Relaxed structures: Fm-3m TaN(100) on Fm-3m AcH2(111)

5 cells of TaN(100) on 3 of AcH2(111), with [001] along [10-1]; the film is strained by −1.2% and −4.9% in the plane and +1.8% along its normal. The learned potential PET-MAD placed the film on the substrate, for up to three pairs of terminations. DFT then relaxed up to 6 Å on each side of the interface, with the rest of the substrate held and the rest of the film rigid, and the same atoms of each slab alone.

The interface (12 Ac, 24 H, 30 N and 30 Ta atoms), relaxed in r2SCAN+rVV10:
96
Lattice="4.1728 0 0 -2.0864 10.8413 0 0 0 40.32" pbc="T T F"
H -0.007 2.416 7.312
H 2.08 6.03 7.312
H -0.007 9.643 7.312
Ac 4.166 0.003 8.067
Ac 2.079 3.617 8.067
Ac -0.007 7.231 8.067
H 2.071 1.207 8.881
H -0.015 4.821 8.881
H 2.071 8.434 8.881
H 0.005 0.005 10.552
H 2.091 3.619 10.552
H 0.005 7.233 10.552
Ac 2.088 1.206 11.435
Ac 0.002 4.82 11.435
Ac 2.088 8.433 11.435
H 0 2.409 12.235
H 2.086 6.023 12.235
H 0 9.637 12.235
H 2.086 1.205 13.938
H 0 4.818 13.938
H 2.086 8.432 13.938
Ac -0.004 2.426 14.805
Ac 2.084 6.001 14.79
Ac -0.005 9.629 14.811
H -0.003 7.218 15.543
H 2.084 3.589 15.695
H -0.003 0.039 15.756
H 2.08 6.02 17.304
H -0.008 9.631 17.311
H -0.004 2.42 17.387
Ac -0.004 7.253 18.102
Ac 2.084 3.641 18.301
H 2.082 1.178 18.377
Ac 2.083 10.658 18.409
H -0.006 4.987 19.011
H 2.081 7.897 19.232
N -0.009 2.967 20.609
N 2.079 5.077 20.564
N -0.008 7.304 20.694
Ta -0.007 5.162 21.137
N 2.078 9.636 21.111
Ta 2.079 7.324 21.151
Ta -0.008 9.466 21.239
N 2.078 0.913 21.349
Ta -0.009 1.175 21.559
Ta 2.079 3.139 21.608
Ta 2.078 9.231 23.395
Ta -0.008 7.183 23.469
Ta 2.078 0.51 23.555
Ta -0.008 3.008 23.643
Ta 2.078 5.143 23.574
N -0.008 0.617 23.787
N 2.079 2.893 23.896
N -0.008 5.096 24.128
N 2.077 7.218 24.129
N -0.009 9.292 24.099
N 2.079 0.706 25.812
N -0.007 2.843 25.844
N 2.079 5.027 25.876
N -0.009 7.2 25.892
N 2.077 9.389 25.872
Ta -0.009 9.369 26.231
Ta -0.007 0.685 26.282
Ta 2.079 2.862 26.263
Ta -0.008 5.043 26.265
Ta 2.077 7.227 26.266
Ta 2.078 0.69 28.26
Ta -0.009 2.858 28.26
Ta 2.078 5.026 28.26
Ta -0.009 7.194 28.26
Ta 2.078 9.363 28.26
N -0.009 0.691 28.592
N 2.077 2.859 28.592
N -0.009 5.027 28.592
N 2.078 7.195 28.592
N -0.009 9.364 28.592
N 2.083 0.697 30.558
N -0.004 2.865 30.558
N 2.083 5.034 30.558
N -0.004 7.202 30.558
N 2.083 9.37 30.558
Ta -0.003 0.697 30.836
Ta 2.083 2.865 30.836
Ta -0.003 5.033 30.836
Ta 2.083 7.202 30.836
Ta -0.003 9.37 30.836
Ta 2.083 0.685 32.781
Ta -0.003 2.854 32.781
Ta 2.083 5.022 32.781
Ta -0.003 7.19 32.781
Ta 2.083 9.358 32.781
N -0.003 0.687 33.169
N 2.083 2.855 33.169
N -0.003 5.023 33.169
N 2.083 7.191 33.169
N -0.003 9.36 33.169

The strained slab of Fm-3m TaN(100) alone (30 N and 30 Ta atoms), relaxed in r2SCAN+rVV10:
60
Lattice="4.1728 0 0 -2.0864 10.8413 0 0 0 25.6" pbc="T T F"
N 0.002 7.448 6.249
N 2.091 5.288 6.285
N 2.087 9.614 6.316
N 2.088 0.947 6.413
N 0.004 3.113 6.393
Ta 0.001 0.9 6.833
Ta 2.09 3.185 6.827
Ta 0.004 5.343 6.801
Ta 2.089 7.437 6.784
Ta 0 9.542 6.809
Ta 2.089 0.951 8.777
Ta 0.005 3.091 8.777
Ta 2.091 5.258 8.776
Ta 0.003 7.452 8.772
Ta 2.089 9.641 8.776
N 2.09 7.45 9.044
N 0.003 0.95 9.111
N 2.091 3.097 9.099
N 0.005 5.268 9.065
N 0.002 9.628 9.077
N 2.09 0.94 10.94
N 0.004 3.118 10.937
N 2.091 5.282 10.923
N 0.003 7.446 10.917
N 2.089 9.611 10.927
Ta 0.004 5.295 11.542
Ta 2.09 7.461 11.539
Ta 0.003 9.628 11.546
Ta 0.003 0.957 11.552
Ta 2.09 3.128 11.551
Ta 2.093 0.877 13.782
Ta 0.007 3.046 13.782
Ta 2.093 5.214 13.782
Ta 0.007 7.382 13.782
Ta 2.093 9.55 13.782
N 0.007 0.878 14.114
N 2.093 3.047 14.114
N 0.007 5.215 14.114
N 2.093 7.383 14.114
N 0.007 9.552 14.114
N 2.098 0.885 16.08
N 0.012 3.053 16.08
N 2.098 5.222 16.08
N 0.012 7.39 16.08
N 2.098 9.558 16.08
Ta 0.012 0.885 16.358
Ta 2.099 3.053 16.358
Ta 0.012 5.221 16.358
Ta 2.099 7.389 16.358
Ta 0.012 9.558 16.358
Ta 2.099 0.873 18.303
Ta 0.012 3.042 18.303
Ta 2.099 5.21 18.303
Ta 0.012 7.378 18.303
Ta 2.099 9.546 18.303
N 0.013 0.875 18.692
N 2.099 3.043 18.692
N 0.013 5.211 18.692
N 2.099 7.379 18.692
N 0.013 9.548 18.692
